Relaxed surfaces of WSeTe (P-3m1)

Miller indices refer to the conventional cell with roughly a = 3.4 Å, c = 27.3 Å. A slab's termination, or an adsorbate's site, needn't be the most stable one. Unless it was free, the lattice is the bulk crystal's, which may come from another functional.

A (0001) slab (4 Se, 4 Te and 4 W atoms), relaxed in r2SCAN+rVV10:
12
Lattice="3.4123 0 0 -1.7062 2.9552 0 0 0 38.6227" pbc="T T F"
Te 1.706 0.985 7.357
W 0 1.97 9.206
Te 1.706 0.985 11.057
Se 0 1.97 14.44
W 1.706 0.985 16.068
Se 0 1.97 17.695
Se 1.706 0.985 20.928
W 0 1.97 22.555
Se 1.706 0.985 24.182
Te 0 1.97 27.566
W 1.706 0.985 29.417
Te 0 1.97 31.266

A (0001) slab (4 Se, 4 Te and 4 W atoms), relaxed in r2SCAN+rVV10:
12
Lattice="3.4123 0 0 -1.7062 2.9552 0 0 0 38.9353" pbc="T T F"
Se 1.706 0.985 7.37
W 0 1.97 8.997
Se 1.706 0.985 10.624
Te 0 1.97 13.998
W 1.706 0.985 15.849
Te 0 1.97 17.699
Te 1.706 0.985 21.236
W 0 1.97 23.087
Te 1.706 0.985 24.937
Se 0 1.97 28.311
W 1.706 0.985 29.939
Se 0 1.97 31.565
